Relaxed structures: Pm-3n Nb3Te(110) on P42/mnm RuO2(100)

1 cell of Nb3Te(110) on 3 of RuO2(100), with [001] along [01-1]; the film is strained by +4.2% and +2.5% in the plane and −2.1% along its normal. The learned potential PET-MAD placed the film on the substrate, for up to three pairs of terminations. DFT then relaxed up to 6 Å on each side of the interface, with the rest of the substrate held and the rest of the film rigid, and the same atoms of each slab alone.

The interface (24 Nb, 36 O, 18 Ru and 8 Te atoms), relaxed in r2SCAN+rVV10:
86
Lattice="3.1103 4.4686 0 -6.2205 4.4686 0 0 0 40.32" pbc="T T F"
O -0.001 1.589 6.623
O -3.111 6.058 6.623
O -0.001 6.058 6.623
Ru -1.556 2.157 7.551
Ru -4.666 6.625 7.551
Ru -1.556 6.625 7.551
O -3.109 3.132 8.396
O 0.001 3.132 8.396
O -3.109 7.601 8.396
O -4.665 5.34 8.923
O -1.555 5.34 8.923
O 1.555 5.34 8.923
Ru 0 0.006 9.792
Ru -3.11 4.475 9.792
Ru 0 4.475 9.792
O -4.665 3.604 10.66
O -1.554 3.604 10.66
O 1.556 3.604 10.66
O 0.001 1.369 11.171
O -3.11 5.838 11.171
O 0.001 5.838 11.171
Ru -1.555 2.234 12.035
Ru 1.555 2.234 12.035
Ru -1.555 6.703 12.035
O -3.11 3.104 12.904
O 0 3.104 12.904
O -3.11 7.572 12.904
O -4.665 5.338 13.4
O -1.555 5.338 13.4
O 1.555 5.338 13.4
Ru -3.114 4.465 14.273
Ru 0.003 4.472 14.267
Ru -3.104 8.928 14.277
O -4.673 3.576 15.148
O -1.559 3.6 15.087
O 1.562 3.604 15.126
O 0.018 1.372 15.637
O -3.095 5.804 15.675
O -0.01 5.822 15.657
Ru -1.563 2.272 16.413
Ru -4.638 6.732 16.443
Ru -1.557 6.707 16.521
O -3.114 3.107 17.293
O 0.019 3.18 17.372
O -3.113 7.549 17.603
O -1.465 1.196 18.117
O -4.549 5.535 18.127
O -1.696 5.582 18.371
Ru 0.057 0.256 19.003
Ru -3.239 4.238 18.961
Nb -0.423 2.646 19.191
Ru -0.019 5.002 19.39
Nb -3.252 6.551 19.467
O 1.506 3.59 19.726
O -2.204 2.827 19.976
O -1.731 7.823 20.053
Nb -1.978 4.363 21.337
Nb -0.536 6.574 21.307
Nb -5.179 4.971 21.54
Nb 1.113 3.606 21.765
Te -1.161 1.99 22.848
Te -2.915 6.574 22.855
Nb -3.641 3.815 23.699
Nb -0.459 4.848 23.74
Nb 1.073 2.071 24.655
Nb 2.627 4.297 24.65
Nb -2.052 2.642 25.566
Nb -2.029 5.988 25.566
Te -4.372 4.315 26.459
Te 0.29 4.314 26.458
Nb -3.607 7.113 27.349
Nb -0.474 1.517 27.351
Nb -2.039 4.316 28.282
Nb -0.484 6.55 28.272
Nb 1.083 3.75 29.226
Nb -5.165 4.88 29.225
Te -1.26 2.078 30.076
Te -2.823 6.555 30.076
Nb -3.526 3.713 31.007
Nb -0.556 4.919 31.002
Nb 2.621 4.319 31.842
Nb 1.07 2.084 31.854
Nb -1.97 2.575 32.773
Nb -2.116 6.055 32.771
Te -4.369 4.306 33.69
Te 0.273 4.319 33.689

The strained slab of Pm-3n Nb3Te(110) alone (24 Nb and 8 Te atoms), relaxed in r2SCAN+rVV10:
32
Lattice="3.1103 4.4686 0 -6.2205 4.4686 0 0 0 26.88" pbc="T T F"
Nb -0.761 1.63 6.719
Nb -3.427 6.904 6.719
Nb -2.082 4.283 7.605
Nb -0.528 6.518 7.606
Nb 1.109 3.663 8.191
Nb -5.276 4.902 8.192
Te -1.299 2.044 9.363
Te -2.868 6.52 9.363
Nb -3.655 3.74 10.128
Nb -0.512 4.824 10.128
Nb 1.026 2.047 11.106
Nb 2.583 4.281 11.097
Nb -2.094 2.61 12.025
Nb -2.071 5.955 12.025
Te -4.415 4.283 12.918
Te 0.247 4.281 12.918
Nb -0.517 1.485 13.81
Nb -3.649 7.081 13.809
Nb -2.081 4.284 14.742
Nb -0.527 6.518 14.731
Nb 1.041 3.718 15.685
Nb -5.208 4.848 15.685
Te -1.303 2.046 16.535
Te -2.865 6.522 16.535
Nb -3.569 3.68 17.467
Nb -0.598 4.886 17.461
Nb 1.028 2.051 18.313
Nb 2.578 4.287 18.301
Nb -2.013 2.542 19.232
Nb -2.159 6.022 19.23
Te -4.412 4.274 20.15
Te 0.23 4.286 20.148
